Relaxed structures from a DFT study of one Hf atom on free-standing pristine hexagonal bilayer SiO2

They can include metastable forms and reference structures, such as a clean host or a free molecule. Learned potentials proposed many of the starting structures, and made any amorphous part.

A slab (HfO56Si28), relaxed in r2SCAN+rVV10:
85
Lattice="13.1546 4.5569 0 -10.5236 9.1137 0 0 0 18" pbc="T T F"
O -1.326 2.296 6.737
O 1.312 2.275 6.749
O 3.94 2.292 6.715
O -5.249 4.556 6.742
O 0.012 4.561 6.716
O 5.276 4.558 6.74
O 10.526 4.557 6.749
O -6.582 6.823 6.717
O -3.953 6.845 6.741
O -1.322 6.826 6.741
O 1.308 6.848 6.742
O 3.939 6.823 6.739
O 6.569 6.848 6.739
O 9.198 6.825 6.715
O -7.874 9.113 6.738
O -2.621 9.114 6.741
O 2.643 9.112 6.715
O -3.955 11.381 6.742
O -1.326 11.402 6.716
O 1.304 11.376 6.737
O 3.943 11.396 6.75
Si 2.636 1.52 7.263
Si -0.003 3.045 7.264
Si 5.257 3.037 7.27
Si -5.265 6.077 7.271
Si 0 6.074 7.271
Si 5.261 6.076 7.275
Si 10.519 6.081 7.263
Si -7.887 7.593 7.264
Si -2.632 7.595 7.277
Si 2.631 7.599 7.27
Si 7.895 7.592 7.27
Si -2.63 10.635 7.271
Si 2.627 10.628 7.263
Si -0.006 12.147 7.264
O 2.693 1.541 8.879
O 5.247 3.034 8.885
O -0.01 3.105 8.88
O -5.273 6.08 8.886
O 0.001 6.065 8.886
O 5.261 6.076 8.888
O 10.472 6.12 8.879
O -7.831 7.57 8.88
O -2.632 7.595 8.889
O 2.633 7.609 8.885
O 7.902 7.585 8.885
O -2.623 10.64 8.886
O 2.615 10.568 8.879
O -0.054 12.109 8.88
Si 2.643 1.515 10.473
Si 5.255 3.038 10.495
Si -0.004 3.051 10.474
Si -5.264 6.074 10.496
Si 0.002 6.076 10.496
Si 5.261 6.076 10.497
Si 10.52 6.09 10.473
Si -7.881 7.591 10.475
Si -2.632 7.595 10.499
Si 2.633 7.6 10.495
Si 7.895 7.59 10.495
Si -2.633 10.635 10.495
Si 2.619 10.624 10.473
Si -0.011 12.143 10.474
O 3.907 2.325 11.047
O -5.202 4.553 11.03
O 0.074 4.552 11.047
O 5.303 4.556 11.035
O -6.62 6.775 11.047
O -1.348 6.774 11.034
O 3.923 6.801 11.035
O 9.186 6.78 11.047
O -3.984 6.894 11.034
O 1.287 6.891 11.03
O 6.557 6.872 11.035
O -2.563 9.117 11.034
O 2.689 9.124 11.047
O -3.981 11.341 11.03
O -1.349 11.459 11.046
O 1.251 2.164 11.055
O -1.319 2.292 11.085
O 10.653 4.559 11.055
O -7.881 9.11 11.085
O 1.304 11.383 11.086
O 3.878 11.505 11.055
Hf -0.001 0 11.285

A slab (HfO56Si28), relaxed in r2SCAN+rVV10:
85
Lattice="13.1546 4.5569 0 -10.5236 9.1137 0 0 0 18" pbc="T T F"
O 1.294 2.246 5.701
O -1.336 2.275 5.698
O 3.926 2.275 5.688
O 0.003 4.539 5.68
O 5.263 4.539 5.69
O 10.525 4.54 5.686
O -6.599 6.804 5.687
O -3.968 6.83 5.686
O -1.337 6.804 5.698
O 1.292 6.832 5.701
O 3.924 6.803 5.688
O 6.554 6.83 5.69
O 9.186 6.805 5.687
O -7.891 9.095 5.684
O -2.629 9.096 5.686
O 2.631 9.097 5.685
O 7.893 9.095 5.687
O -3.968 11.361 5.691
O -1.337 11.388 5.689
O 1.294 11.363 5.688
O 3.925 11.388 5.687
Si 2.621 1.499 6.225
Si -0.014 3.024 6.227
Si 5.249 3.021 6.228
Si -5.276 6.057 6.224
Si -0.015 6.054 6.227
Si 5.247 6.058 6.228
Si 10.507 6.057 6.225
Si -7.906 7.577 6.223
Si -2.648 7.579 6.225
Si 2.62 7.58 6.226
Si 7.878 7.577 6.225
Si -2.644 10.615 6.226
Si 2.617 10.616 6.224
Si -0.014 12.135 6.225
O 2.626 1.493 7.836
O 5.249 3.019 7.839
O -0.016 3.051 7.843
O -0.019 6.027 7.843
O -5.275 6.057 7.835
O 5.245 6.059 7.839
O 10.505 6.056 7.836
O -7.906 7.577 7.834
O -2.652 7.58 7.836
O 2.623 7.586 7.836
O 7.88 7.576 7.836
O -2.642 10.611 7.837
O 2.616 10.615 7.835
O -0.014 12.139 7.836
Si 2.634 1.491 9.447
Si -0.013 3 9.449
Si -5.279 6.055 9.447
Si -0.016 6.077 9.449
Si 10.501 6.057 9.447
Si -7.906 7.573 9.447
Si -2.656 7.579 9.447
Si 2.629 7.589 9.447
Si 7.876 7.576 9.449
Si -2.642 10.615 9.45
Si 2.617 10.621 9.447
Si -0.013 12.136 9.448
Si 5.252 3.021 9.452
Si 5.247 6.057 9.452
O 1.269 2.182 9.972
O -1.377 2.338 9.974
O 3.904 2.316 9.984
O -5.198 4.537 9.981
O 0.109 4.539 10.015
O 5.323 4.54 9.984
O 10.586 4.541 9.984
O -6.634 6.742 9.98
O -1.382 6.738 9.974
O 3.899 6.762 9.984
O 9.153 6.751 9.985
O -4.006 6.887 9.983
O 1.264 6.897 9.972
O 6.525 6.882 9.983
O -7.822 9.089 9.984
O -2.566 9.095 9.984
O 2.694 9.104 9.985
O -3.992 11.313 9.983
O 1.266 11.315 9.981
O -1.363 11.438 9.982
O 3.893 11.445 9.98
Hf 1.016 4.535 12.32

A slab (HfO56Si28), relaxed in r2SCAN+rVV10:
85
Lattice="13.1546 4.5569 0 -10.5236 9.1137 0 0 0 18" pbc="T T F"
O -1.32 2.49 6.377
O 10.316 4.459 6.391
O 1.338 2.282 6.882
O 3.96 2.279 6.949
O 6.589 2.297 6.91
O -1.291 6.825 6.916
O 1.385 6.795 6.911
O -7.815 9.084 6.907
O -2.633 9.092 6.919
O 1.285 11.36 6.887
O 3.955 11.383 6.902
O 5.26 4.576 6.965
O -6.571 6.737 6.964
O -3.935 6.803 6.974
O 4.051 6.903 6.969
O 2.632 9.112 6.951
O -5.153 4.473 7.073
O 0.06 4.538 7.135
Si 10.784 5.929 7.062
O 6.719 6.764 7.082
O 9.364 6.763 7.056
O -1.293 11.351 7.146
Si -0.073 2.942 7.327
Si 0.022 12.264 7.338
Si 2.637 1.497 7.428
Si 2.622 10.647 7.432
Si 5.275 3.049 7.474
Si -5.233 6.014 7.522
Si 0.04 6.103 7.481
Si 5.332 6.088 7.527
Si -7.871 7.562 7.45
Si -2.613 7.575 7.476
Si 2.679 7.588 7.473
Si -2.665 10.601 7.489
Si 8.063 7.502 7.617
O 2.568 1.49 9.046
O -0.217 2.72 9.03
Hf 12.178 5.115 8.996
O 0.151 12.499 9.039
O 5.278 3.045 9.091
O -5.268 6.087 9.132
O 5.256 6.073 9.138
O 0.019 6.289 9.078
O -7.914 7.592 9.069
O -2.607 7.592 9.096
O 2.64 7.575 9.089
O -2.834 10.526 9.085
O 2.603 10.705 9.051
O 8.019 7.535 9.241
O 10.445 6.119 9.484
Si 2.6 1.525 10.656
Si -0.09 3 10.683
Si 5.244 3.046 10.701
Si -5.282 6.1 10.736
Si -0.008 6.129 10.668
Si 5.245 6.084 10.744
Si -7.919 7.603 10.681
Si -2.634 7.601 10.709
Si 2.617 7.595 10.699
Si -2.696 10.616 10.675
Si 2.597 10.649 10.661
Si -0.024 12.255 10.693
Si 7.888 7.607 10.844
O -0.031 4.559 11.023
O -1.349 11.428 11.029
Si 10.43 6.135 11.07
O 1.278 2.301 11.164
O 3.912 2.278 11.195
O -6.598 6.883 11.249
O -7.962 9.127 11.209
O 2.576 9.133 11.194
O 1.275 11.426 11.172
O 3.913 11.4 11.212
O 6.547 2.278 11.272
O 5.226 4.555 11.266
O -1.328 6.83 11.266
O 1.315 6.825 11.267
O 6.544 6.846 11.309
O -3.958 6.861 11.256
O 3.931 6.86 11.27
O -2.612 9.12 11.265
O 7.834 9.153 11.308
O -1.324 2.327 11.5
O 10.462 4.548 11.508
O 9.131 6.905 11.623

A slab (HfO56Si28), relaxed in r2SCAN+rVV10:
85
Lattice="13.1546 4.5569 0 -10.5236 9.1137 0 0 0 18" pbc="T T F"
Hf -0.57 1.022 6.481
O 1.324 1.445 6.812
O 11.282 4.129 6.814
O -3.967 11.361 7.044
O 3.882 2.337 7.054
O -5.098 4.502 7.101
O 5.366 4.536 7.073
O 0.124 4.79 7.061
O 3.763 6.551 7.142
O 9.012 6.668 7.092
O -4.086 6.948 7.109
O -1.413 6.882 7.072
O 6.382 6.979 7.1
O 1.22 7.221 7.118
O -2.618 9.156 7.066
O -1.304 11.486 7.063
O -6.744 6.427 7.163
O -7.306 8.907 7.218
O 3.167 9.069 7.192
O 1.243 10.777 7.231
O 3.821 11.651 7.166
Si 2.743 1.304 7.562
Si 5.252 3.017 7.591
Si 5.197 6.025 7.648
Si -0.014 6.308 7.618
Si -2.719 7.648 7.624
Si 7.779 7.571 7.636
Si -2.611 10.68 7.588
Si 0.167 11.947 7.57
Si -0.597 3.498 7.728
Si -5.27 5.996 7.665
Si -7.833 7.472 7.71
Si 2.684 7.608 7.686
Si 2.756 10.536 7.72
Si 10.477 6.756 7.784
O -2.204 3.772 8.088
O 0.15 3.137 9.13
O 2.596 1.454 9.164
O 5.254 3.008 9.201
O 10.396 5.959 9.192
O -0.01 6.229 9.228
O -2.692 7.629 9.234
O 7.814 7.573 9.249
O -2.613 10.668 9.198
O 0.104 12.154 9.174
O -5.251 6.04 9.275
O 5.244 6.041 9.257
O -7.899 7.456 9.314
O 2.637 7.596 9.295
O 2.785 10.581 9.324
Si 0.024 3.076 10.746
Si 2.615 1.49 10.776
Si 5.255 3.009 10.813
Si -0.011 6.123 10.839
Si 10.513 6.056 10.801
Si -2.649 7.615 10.846
Si -2.613 10.655 10.808
Si 0.05 12.149 10.788
Si 5.252 6.041 10.87
Si -5.249 6.052 10.888
Si -7.883 7.553 10.921
Si 2.637 7.582 10.908
Si 7.876 7.567 10.864
Si 2.679 10.604 10.931
O -1.32 2.321 11.217
O 3.935 2.239 11.318
O 1.306 2.274 11.303
O 0 4.584 11.314
O -1.294 11.426 11.314
O 5.248 4.516 11.381
O 10.601 4.547 11.353
O -3.945 6.842 11.41
O 1.301 6.85 11.427
O 3.938 6.789 11.426
O 6.564 6.805 11.412
O 9.199 6.796 11.374
O -1.334 6.856 11.384
O -7.901 9.101 11.362
O -2.616 9.141 11.362
O 7.908 9.083 11.412
O -3.941 11.388 11.351
O 1.327 11.356 11.371
O -6.555 6.812 11.453
O 2.666 9.089 11.475
O 3.964 11.379 11.519

A slab (HfO56Si28, net moment 2 μB), relaxed in r2SCAN+rVV10:
85
Lattice="13.1546 4.5569 0 -10.5236 9.1137 0 0 0 18" pbc="T T F"
Si 9.253 7.255 5.782
O 10.486 4.126 7.519
O -0.722 2.175 7.601
O 8.896 7.242 7.575
O 0.074 4.694 7.797
Hf 10.641 6.031 7.779
O 6.341 6.829 7.835
O -1.132 10.834 7.829
O 1.46 11.121 7.787
O 4.296 1.94 7.924
O 6.86 2.412 7.884
O 1.827 2.748 7.898
O 5.257 4.431 7.86
O -3.944 6.534 7.892
O 3.729 6.506 7.889
O -1.38 6.869 7.851
O 1.193 7.098 7.872
O -6.468 7.271 7.925
O -2.979 8.978 7.888
O 3.007 9.012 7.878
O -8.165 9.26 7.908
O 7.279 9.283 7.908
O 4.078 11.378 7.857
Si 0.083 11.813 8.243
Si 0.321 3.178 8.291
Si 7.538 7.761 8.347
Si 2.81 1.599 8.44
Si 5.447 2.943 8.437
Si 5.13 5.93 8.411
Si -5.412 6.177 8.443
Si -0.029 6.187 8.387
Si -2.748 7.477 8.424
Si 2.632 7.549 8.423
Si -7.915 7.762 8.442
Si -2.583 10.453 8.402
Si 2.823 10.526 8.387
O 10.428 6.18 9.733
O 0.051 12.006 9.846
O 0.159 3.108 9.895
O 7.773 7.647 9.922
O 2.769 1.55 10.047
O 5.387 3.002 10.047
O 5.197 5.98 10.017
O -5.351 6.148 10.047
O -0.02 6.135 9.997
O -2.698 7.508 10.035
O 2.629 7.563 10.032
O -2.601 10.494 10.01
O 2.764 10.568 9.995
O -7.921 7.689 10.053
Si 10.505 6.102 11.337
Si 0.038 3.043 11.5
Si 7.863 7.604 11.541
Si 0.03 12.128 11.454
Si 5.25 6.035 11.63
Si -0.01 6.073 11.609
Si -2.652 7.549 11.649
Si 2.627 7.576 11.644
Si -2.581 10.576 11.618
Si 2.67 10.617 11.604
Si 2.679 1.545 11.654
Si 5.335 3.009 11.66
Si -5.303 6.092 11.656
Si -7.905 7.637 11.667
O -1.315 2.27 11.899
O 10.524 4.569 11.858
O 9.206 6.837 11.975
O 1.33 2.293 12.114
O 0.015 4.541 12.094
O 6.56 6.842 12.103
O 7.868 9.107 12.12
O -1.264 11.381 12.067
O 1.337 11.398 12.052
O 3.998 2.291 12.208
O 5.334 4.53 12.195
O -6.609 6.849 12.212
O -3.983 6.833 12.207
O -1.347 6.77 12.174
O 1.288 6.85 12.17
O 3.926 6.777 12.176
O -7.88 9.149 12.218
O -2.579 9.068 12.184
O 2.66 9.102 12.167
O -3.884 11.339 12.187
O 3.942 11.413 12.188

A slab (HfO56Si28), relaxed in r2SCAN+rVV10:
85
Lattice="13.1546 4.5569 0 -10.5236 9.1137 0 0 0 18" pbc="T T F"
O -6.541 6.792 6.686
O -7.797 9.1 6.696
O 3.987 11.337 6.699
O -1.316 2.296 6.808
O 1.343 2.278 6.79
O 6.572 2.278 6.771
O -5.211 4.535 6.751
O 5.23 4.573 6.784
O 10.542 4.552 6.809
O -3.921 6.839 6.753
O -1.307 6.826 6.791
O 1.308 6.847 6.774
O 6.581 6.832 6.805
O 9.211 6.801 6.811
O 3.955 6.871 6.779
O -2.611 9.123 6.794
O 1.306 11.357 6.798
O 0.029 4.543 6.874
O -1.316 11.41 6.864
O 3.945 2.278 7.043
O 2.627 9.129 7.065
Si -7.839 7.56 7.229
Si -5.229 6.058 7.28
Si 5.254 6.092 7.342
Si -2.62 7.597 7.323
Si 7.904 7.589 7.328
Si -2.644 10.635 7.349
Si 2.608 1.457 7.361
Si 0.016 3.011 7.361
Si 5.306 3.076 7.374
Si 0.006 6.083 7.352
Si 10.536 6.07 7.354
Si 2.625 7.55 7.381
Si 2.66 10.699 7.371
Si 0.017 12.155 7.363
O -7.917 7.608 8.85
O -5.263 6.082 8.88
O -2.63 7.601 8.932
O 7.896 7.616 8.935
O 2.373 1.262 8.991
O 0.039 2.898 8.979
O 5.477 3.177 8.961
O -0.007 6.111 8.961
O 5.233 6.101 8.957
O 10.545 6.068 8.968
O 2.606 7.343 8.968
Hf -9.947 8.799 9.037
O -2.684 10.629 8.958
O 2.712 11.019 8.998
O 0.096 12.179 8.981
Si -5.357 6.144 10.498
Si -2.675 7.592 10.547
Si 7.881 7.66 10.548
Si 2.622 1.47 10.64
Si 0.004 2.993 10.603
Si 5.306 3.107 10.557
Si -0.04 6.066 10.574
Si 5.253 6.124 10.576
Si 10.5 6.091 10.587
Si 2.582 7.539 10.561
Si -8.086 7.711 10.602
Si -2.657 10.629 10.572
Si 2.649 10.689 10.644
Si 0 12.168 10.604
O 3.898 2.414 10.885
O -6.689 6.876 10.946
O 2.487 9.108 10.88
O -4.035 6.904 11.046
O -1.333 2.276 11.14
O -0.018 4.532 11.063
O -5.291 4.623 11.055
O 5.3 4.61 11.136
O 10.446 4.574 11.133
O -1.383 6.786 11.094
O 3.933 6.872 11.139
O 6.564 6.902 11.085
O 9.197 6.893 11.087
O -2.615 9.109 11.095
O -3.972 11.377 11.143
O -1.332 11.398 11.072
O 1.33 2.278 11.185
O 1.271 6.809 11.154
O 1.297 11.397 11.185
O -7.583 9.155 11.305
O 4.036 11.145 11.314

A slab (HfO56Si28, net moment 2 μB), relaxed in r2SCAN+rVV10:
85
Lattice="13.1546 4.5569 0 -10.5236 9.1137 0 0 0 18" pbc="T T F"
O 10.467 4.627 5.869
O 9.14 7.008 6.12
O -1.271 2.295 6.183
O -1.33 11.405 6.239
O 1.328 11.416 6.341
O 3.973 2.223 6.538
O 5.216 4.565 6.535
Si 10.441 6.134 6.52
O 1.321 6.735 6.53
O -1.342 6.789 6.518
O -3.975 6.884 6.54
O 3.959 6.906 6.548
O 1.343 2.322 6.599
O 6.6 2.293 6.56
O 6.592 6.829 6.614
O -6.625 6.883 6.563
O -8.018 9.098 6.578
O -2.591 9.127 6.564
O 7.815 9.17 6.622
Si -0.029 12.278 6.62
O 3.888 11.315 6.747
O 2.473 9.106 6.843
O -0.072 4.497 6.957
Si 7.937 7.618 7.039
Si -2.552 10.68 7.014
Si 2.646 1.505 7.099
Si -0.075 2.903 7.081
Si 5.269 3.039 7.072
Si -5.295 6.144 7.104
Si 5.248 6.086 7.092
Si -2.632 7.601 7.079
Si -0.029 6.099 7.152
Si 2.594 7.528 7.153
Si -7.948 7.586 7.151
Si 2.477 10.676 7.216
O 10.375 6.097 8.114
O 0.015 12.561 8.196
O -2.37 10.773 8.613
O 2.687 1.493 8.71
O -0.237 2.403 8.684
O 5.252 3.05 8.68
O 5.215 6.049 8.699
O -5.278 6.218 8.71
O -0.021 6.379 8.729
O 2.613 7.318 8.745
O 8.126 7.534 8.658
O -2.612 7.569 8.69
O -7.882 7.638 8.758
O 2.289 10.888 8.838
Hf 11.57 4.854 9.038
Si -2.399 10.755 10.237
Si 2.702 1.518 10.322
Si -0.063 2.865 10.292
Si 5.359 3.027 10.287
Si -0.045 6.066 10.299
Si 5.304 6.071 10.306
Si -5.236 6.154 10.317
Si 2.624 7.459 10.347
Si 8.002 7.608 10.279
Si -2.588 7.662 10.302
Si -7.913 7.58 10.366
O -0.173 4.452 10.496
Si 2.518 10.615 10.458
O 6.616 6.905 10.736
O 2.616 9.023 10.726
O -2.404 9.203 10.733
O -3.807 11.402 10.729
O 4.05 2.236 10.846
O 1.384 2.351 10.784
O 5.369 4.546 10.842
O -5.139 4.602 10.752
O 3.916 11.352 10.842
O -1.158 11.562 10.847
O 1.324 6.663 10.93
O -6.595 6.816 10.899
O -1.353 6.789 10.903
O 3.977 6.778 10.907
O -3.969 7.012 10.85
O -7.937 9.119 10.888
O -1.227 2.003 11.025
Si 10.39 5.766 11.022
Si 0.272 12.393 11.022
O 9.207 6.878 11.096
O 1.344 11.174 11.426
O 10.39 4.537 12.131

A slab (HfO56Si28, net moment 2 μB), relaxed in r2SCAN+rVV10:
85
Lattice="13.1546 4.5569 0 -10.5236 9.1137 0 0 0 18" pbc="T T F"
O 10.398 4.694 5.879
O 9.14 7.108 6.29
O -1.259 2.297 6.474
Si 10.398 6.148 6.627
O 1.311 11.398 6.639
O 5.277 4.535 6.848
O -5.332 4.683 6.848
O 1.322 6.723 6.819
O -1.354 6.824 6.831
O 3.954 6.85 6.818
O 6.58 6.866 6.844
O -6.61 6.957 6.848
O 3.993 2.22 6.883
O -3.975 7.009 6.862
O -8.07 9.137 6.89
O -1.262 11.612 6.896
O 1.344 2.389 6.963
O 2.517 9.088 7.046
O -2.442 9.214 7.033
O 3.898 11.327 6.996
O -3.873 11.388 7.021
Si 0.112 12.521 6.975
Si 7.93 7.673 7.234
O -0.128 4.53 7.323
Si 2.641 1.533 7.429
Si -0.103 2.937 7.406
Si 5.294 3.026 7.437
Si 5.27 6.074 7.358
Si -5.283 6.203 7.378
Si 2.609 7.522 7.414
Si -7.958 7.612 7.431
Si -2.607 7.663 7.436
Si -0.039 6.14 7.464
Si 2.493 10.652 7.451
Si -2.465 10.762 7.529
O 10.288 5.998 8.229
O 8.125 7.545 8.845
O 2.671 1.487 9.039
O -0.328 2.384 8.999
O 5.212 3.045 9.045
Hf 11.633 4.822 8.967
O 5.228 6.033 8.966
O -5.28 6.196 8.986
O -0.011 6.489 9.027
O 2.635 7.377 9.017
O -2.626 7.531 9.044
O -7.902 7.637 9.041
O -2.372 10.792 9.15
O 2.363 10.81 9.087
O 0.259 12.385 9.786
Si 8.026 7.532 10.469
Si -0.106 2.882 10.619
Si -5.255 6.059 10.59
Si -0.006 6.097 10.58
Si 5.311 6.06 10.573
Si 2.651 7.486 10.621
Si -7.902 7.556 10.649
Si 2.658 1.492 10.651
Si 5.279 3.027 10.653
O -0.009 4.48 10.692
Si -2.627 7.555 10.656
Si -2.552 10.64 10.75
Si 2.536 10.61 10.714
O -5.126 4.508 10.994
O 6.639 6.867 10.97
O 2.657 9.039 11.046
O 1.278 2.212 11.102
Si 10.583 5.816 11.111
O 3.89 11.4 11.133
O 3.929 2.312 11.204
O 5.36 4.555 11.163
O -6.624 6.715 11.163
O -1.345 6.729 11.226
O 1.343 6.722 11.22
O 9.221 6.718 11.184
O 3.996 6.786 11.17
O -3.986 6.863 11.183
O -7.853 9.084 11.198
O -2.57 9.079 11.165
O -3.96 11.319 11.168
Si 0.043 12.13 11.354
O -1.319 2.317 11.513
O -1.349 11.335 11.577
O 1.348 11.19 11.667
O 10.522 4.474 12.121

A slab (HfO56Si28), relaxed in r2SCAN+rVV10:
85
Lattice="13.1546 4.5569 0 -10.5236 9.1137 0 0 0 18" pbc="T T F"
O -1.302 2.273 6.43
O -0.064 4.618 6.44
O 3.958 6.82 6.544
O -1.384 6.912 6.518
O 1.282 6.855 6.485
O 2.668 9.075 6.513
O 1.319 11.367 6.508
O 1.328 2.347 6.625
O 6.571 2.346 6.618
O 10.548 4.549 6.552
O 5.245 4.574 6.627
O 6.608 6.847 6.6
O 9.238 6.848 6.578
O -4.009 6.892 6.624
O -2.68 9.184 6.599
O -1.308 11.419 6.591
O 3.945 2.259 6.655
O -5.265 4.582 6.651
O -6.632 6.858 6.82
O -7.966 9.137 6.882
O 3.924 11.389 6.863
Si -0.038 3.103 6.996
Si -0.061 6.131 7.009
Si 10.571 6.078 7.047
Si 5.276 6.1 7.128
Si 2.621 7.554 7.057
Si 7.925 7.602 7.14
Si -2.682 7.662 7.118
Si 2.575 10.562 7.124
Si -2.641 10.699 7.14
Si 0.035 12.145 7.091
Si 5.239 3.06 7.18
Si -5.275 6.093 7.224
Si 2.608 1.591 7.284
Si -7.931 7.618 7.411
O -0.236 3.182 8.592
O -0.092 6.155 8.621
O 10.654 6.056 8.675
O 5.3 6.167 8.739
O 2.595 7.461 8.67
O -2.674 7.686 8.733
O 2.302 10.381 8.697
O 0.097 12.156 8.715
O 5.264 3.09 8.788
O -5.172 6.03 8.829
O 8.003 7.551 8.752
O -2.598 10.745 8.751
O 2.622 1.762 8.867
O -7.895 7.605 9.028
Si -0.067 3.342 10.169
Si -0.155 6.144 10.231
Si 10.702 6.02 10.27
Si 2.524 7.369 10.282
Si -2.639 7.757 10.343
Si 2.516 10.257 10.278
Si 0.152 12.097 10.319
Si 5.23 3.122 10.404
Si -5.134 6.009 10.437
Si 5.3 6.164 10.35
Si 8.042 7.539 10.36
Si -2.621 10.778 10.36
Si 2.399 1.929 10.511
O 1.468 3.34 10.602
Si -8.001 7.057 10.554
O 4.093 10.377 10.588
O -0.742 4.703 10.692
O -0.988 2.081 10.804
O 1.355 6.362 10.762
O -1.183 7.232 10.812
O 2.068 8.819 10.834
O 6.639 2.488 10.913
O -4.97 4.478 10.935
O 10.857 4.518 10.875
O 5.225 4.66 10.902
O 9.382 6.731 10.851
O -3.86 6.873 10.935
O 6.674 6.853 10.886
O 3.979 6.959 10.853
O -2.76 9.264 10.89
O -1.216 11.442 10.868
O 1.49 11.371 10.908
O 3.941 2.354 10.982
O -6.523 6.589 11.017
Hf 0.495 0.326 11.406
O -8.636 8.115 11.57

A slab (HfO56Si28), relaxed in r2SCAN+rVV10:
85
Lattice="13.1546 4.5569 0 -10.5236 9.1137 0 0 0 18" pbc="T T F"
O -1.411 2.532 6.685
O 10.212 4.522 6.698
O 1.328 2.281 6.818
O 1.355 6.867 6.847
O 1.294 11.398 6.817
O 3.958 2.276 6.933
O 6.598 2.303 6.858
O 5.236 4.568 6.906
O -6.572 6.786 6.916
O -3.939 6.774 6.917
O -1.307 6.807 6.862
O 4.01 6.893 6.908
O -7.826 9.103 6.869
O -2.676 9.067 6.863
O 2.642 9.144 6.939
O 7.913 9.053 6.946
O 3.957 11.4 6.863
O 6.661 6.769 6.956
O 0.137 4.57 7.121
O 9.314 6.803 7.057
O -1.274 11.262 7.126
Si 2.624 1.509 7.399
Si -0.025 2.99 7.357
Si 5.282 3.049 7.43
Si 10.712 5.967 7.4
Si 0.043 6.139 7.44
Si -7.876 7.585 7.416
Si -2.629 7.554 7.425
Si 2.665 7.611 7.428
Si -2.684 10.569 7.446
Si 2.62 10.683 7.4
Si 0.002 12.207 7.364
Si -5.256 6.017 7.454
Si 5.3 6.084 7.455
Si 7.982 7.533 7.504
O 2.524 1.495 9.021
O -0.089 2.661 9.003
O 5.311 3.049 9.044
Hf 12.576 4.881 8.964
O 0.018 6.335 9.033
O -7.922 7.609 9.034
O -2.608 7.578 9.044
O 2.632 7.565 9.041
O -2.864 10.492 9.04
O 2.584 10.776 9.024
O 0.257 12.418 9.01
O -5.27 6.06 9.067
O 5.255 6.075 9.07
O 7.887 7.596 9.121
O 10.543 6.07 9.152
Si 2.607 1.521 10.639
Si -0.036 2.979 10.631
Si 0 6.127 10.62
Si -7.913 7.607 10.649
Si -2.683 10.6 10.626
Si 2.607 10.665 10.641
Si 0.017 12.221 10.639
Si 5.269 3.042 10.653
Si -5.279 6.088 10.673
Si 5.246 6.079 10.679
Si -2.629 7.586 10.659
Si 2.62 7.593 10.65
Si 7.855 7.619 10.722
Si 10.465 6.116 10.773
O 0.003 4.549 10.937
O -1.327 11.408 10.947
O 3.937 2.272 11.136
O 2.6 9.133 11.128
O 1.315 2.315 11.205
O 6.572 2.277 11.233
O 5.242 4.554 11.209
O -1.333 6.802 11.222
O 1.315 6.833 11.228
O 3.931 6.847 11.211
O 6.544 6.842 11.249
O -6.59 6.87 11.19
O -3.959 6.852 11.196
O -7.912 9.125 11.194
O -2.596 9.104 11.219
O 1.276 11.391 11.212
O 3.937 11.385 11.194
O -1.365 2.346 11.304
O 10.426 4.577 11.307
O 9.164 6.88 11.315
O 7.843 9.142 11.251

A slab (HfO56Si28, net moment 2 μB), relaxed in r2SCAN+rVV10:
85
Lattice="13.1546 4.5569 0 -10.5236 9.1137 0 0 0 18" pbc="T T F"
O 10.543 4.556 5.908
O -1.244 2.437 6.585
O 1.344 11.247 6.57
Si 10.746 5.852 6.977
O -1.326 6.813 7.036
O 1.351 6.872 6.979
O 4.051 6.914 7.034
O -7.78 9.089 7.024
O -1.261 11.498 6.999
Si 0.138 12.357 6.951
O 1.34 2.229 7.091
O 4.003 2.308 7.054
O 5.322 4.598 7.1
O -6.582 6.688 7.059
O 9.334 6.703 7.051
O -3.961 6.938 7.095
O 3.929 11.441 7.073
O 6.652 2.305 7.222
O -5.025 4.504 7.204
O 6.706 6.858 7.205
O -2.502 9.179 7.21
O 0.108 4.565 7.348
Si -0.038 2.97 7.522
O 2.674 9.143 7.457
Si 2.543 10.74 7.523
Si 2.704 1.502 7.569
Si 5.306 3.076 7.643
Si -5.201 6.048 7.634
Si 5.342 6.123 7.639
Si 0.034 6.156 7.612
Si 2.682 7.536 7.628
Si -7.84 7.562 7.565
Si -2.599 7.628 7.637
Si 8.107 7.51 7.704
Si -2.487 10.727 7.704
Hf 11.615 4.472 9.005
O -0.281 2.585 9.129
O 2.291 11.241 9.119
O 2.696 1.463 9.181
O 5.192 3.096 9.249
O -5.269 6.123 9.243
O 5.253 6.114 9.25
O 0.012 6.417 9.197
O 2.654 7.192 9.195
O -2.622 7.538 9.248
O -7.862 7.608 9.176
O 8.142 7.493 9.33
O -2.421 10.748 9.329
O 10.44 5.839 9.783
O -0.213 12.367 9.799
Si -0.105 2.951 10.74
Si 2.479 10.76 10.721
Si 2.623 1.511 10.788
Si -5.289 6.085 10.85
Si -0.013 6.137 10.777
Si -7.92 7.588 10.785
Si 2.608 7.55 10.756
Si 5.217 3.074 10.854
Si 5.243 6.12 10.86
Si -2.652 7.582 10.857
Si 7.945 7.576 10.934
O 2.464 9.161 10.883
Si -2.619 10.663 10.935
O -0.072 4.539 10.999
O 1.297 2.318 11.224
O 3.899 11.342 11.218
O -8.007 9.106 11.333
O 3.929 2.244 11.38
O 6.559 2.341 11.36
O 5.136 4.596 11.398
Si 10.467 6.047 11.364
O -3.956 6.803 11.404
O -1.317 6.846 11.413
O 1.33 6.796 11.412
O 6.61 6.786 11.383
O -6.608 6.868 11.373
O 3.983 6.998 11.402
O -2.723 9.109 11.364
O 7.802 9.124 11.371
Si -0.121 12.196 11.385
O -1.277 2.28 11.637
O 1.311 11.421 11.625
O 9.188 6.946 11.768
O -1.397 11.302 11.806
O 10.46 4.567 12.092
